Relaxed surfaces of RbLi6B2O6F (Pnma)

Miller indices refer to the conventional cell with roughly a = 8.4 Å, b = 16.0 Å, c = 5.1 Å. A slab's termination, or an adsorbate's site, needn't be the most stable one. Unless it was free, the lattice is the bulk crystal's, which may come from another functional.

A (010) slab (8 B, 4 F, 24 Li, 24 O and 4 Rb atoms), relaxed in r2SCAN with the first 20 atoms held:
64
Lattice="5.0804 0 0 0 8.4248 0 0 0 30.1052" pbc="T T F"
Li 4.055 2.526 12.54
Li 3.566 6.739 12.54
Li 1.847 3.598 12.869
Li 0.693 7.81 12.869
O 4.39 0.653 13.084
O 3.231 4.865 13.084
O 2.295 1.765 13.178
O 0.245 5.978 13.178
B 3.021 0.592 13.334
B 4.6 4.804 13.334
O 0.117 3.614 13.631
O 2.424 7.826 13.631
Li 0.598 1.797 14.167
Li 1.943 6.01 14.167
F 0.462 1.539 15.938
Rb 3.113 3.162 15.938
F 2.079 5.752 15.938
Rb 4.508 7.375 15.938
Li 0.598 1.797 17.71
Li 1.943 6.01 17.71
F 2.844 2.649 7.941
F 4.776 6.861 7.941
Rb 0.384 1.11 8.014
Rb 2.156 5.323 8.014
Li 3.085 2.419 9.698
Li 4.536 6.632 9.698
O 2.661 0.598 10.253
O 4.96 4.811 10.253
B 0.475 3.621 10.553
B 2.065 7.833 10.553
O 4.828 2.446 10.693
O 2.793 6.658 10.693
O 1.84 3.566 10.825
O 0.7 7.779 10.825
Li 4.382 0.614 11.031
Li 3.238 4.827 11.031
Li 1.511 1.68 11.35
Li 1.029 5.892 11.35
O 0.115 3.616 18.243
O 2.425 7.829 18.243
B 3.022 0.593 18.55
B 4.599 4.805 18.55
O 2.291 1.764 18.705
O 0.249 5.977 18.705
O 4.391 0.654 18.804
O 3.23 4.867 18.804
Li 1.846 3.595 19.011
Li 0.695 7.808 19.011
Li 4.047 2.532 19.322
Li 3.573 6.744 19.322
Li 1.453 1.672 20.524
Li 1.087 5.884 20.524
Li 4.406 0.625 20.91
Li 3.215 4.837 20.91
O 4.796 2.49 21.148
O 1.836 3.553 21.077
O 2.824 6.702 21.148
O 0.704 7.765 21.077
B 0.468 3.642 21.332
B 2.072 7.854 21.332
O 2.656 0.629 21.615
O 4.964 4.841 21.615
Li 3.104 2.396 21.988
Li 4.516 6.609 21.988

A (010) slab (8 B, 4 F, 24 Li, 24 O and 4 Rb atoms), relaxed in r2SCAN:
64
Lattice="5.0804 0 0 0 8.4248 0 0 0 30.6839" pbc="T T F"
Li 4.047 2.429 8.091
Li 3.573 6.642 8.091
Li 1.868 3.541 8.384
Li 0.672 7.753 8.384
O 4.434 0.607 8.507
O 3.187 4.82 8.507
B 3.059 0.574 8.724
O 2.388 1.782 8.701
B 4.562 4.786 8.724
O 0.152 5.995 8.701
O 0.124 3.588 8.918
O 2.416 7.801 8.918
Li 0.659 1.736 9.552
Li 1.881 5.949 9.552
F 0.478 1.55 11.339
F 2.062 5.763 11.339
Rb 3.15 3.167 11.362
Rb 4.47 7.379 11.362
Li 0.606 1.798 13.113
Li 1.934 6.01 13.113
O 0.118 3.615 13.659
O 2.422 7.828 13.659
B 3.021 0.593 13.954
B 4.599 4.806 13.954
O 2.297 1.768 14.109
O 0.243 5.98 14.109
O 4.391 0.654 14.198
O 3.229 4.866 14.198
Li 1.849 3.598 14.418
Li 0.692 7.81 14.418
Li 4.059 2.524 14.746
Li 3.562 6.736 14.746
Li 1.519 1.689 15.938
Li 1.022 5.901 15.938
Li 4.389 0.615 16.266
Li 3.232 4.827 16.266
O 1.851 3.559 16.486
O 0.689 7.771 16.486
O 4.838 2.445 16.575
O 2.783 6.657 16.575
B 0.481 3.619 16.73
B 2.059 7.831 16.73
O 2.658 0.597 17.025
O 4.962 4.809 17.025
Li 3.147 2.414 17.571
Li 4.474 6.627 17.571
Rb 0.61 1.045 19.322
F 3.019 2.662 19.345
Rb 1.93 5.258 19.322
F 4.602 6.874 19.345
Li 3.199 2.476 21.132
Li 4.422 6.689 21.132
O 2.665 0.624 21.766
O 4.956 4.836 21.766
O 4.928 2.43 21.983
B 0.519 3.639 21.96
O 2.692 6.642 21.983
B 2.021 7.851 21.96
O 1.893 3.605 22.177
O 0.647 7.817 22.177
Li 4.409 0.671 22.3
Li 3.212 4.884 22.3
Li 1.507 1.783 22.592
Li 1.033 5.995 22.592
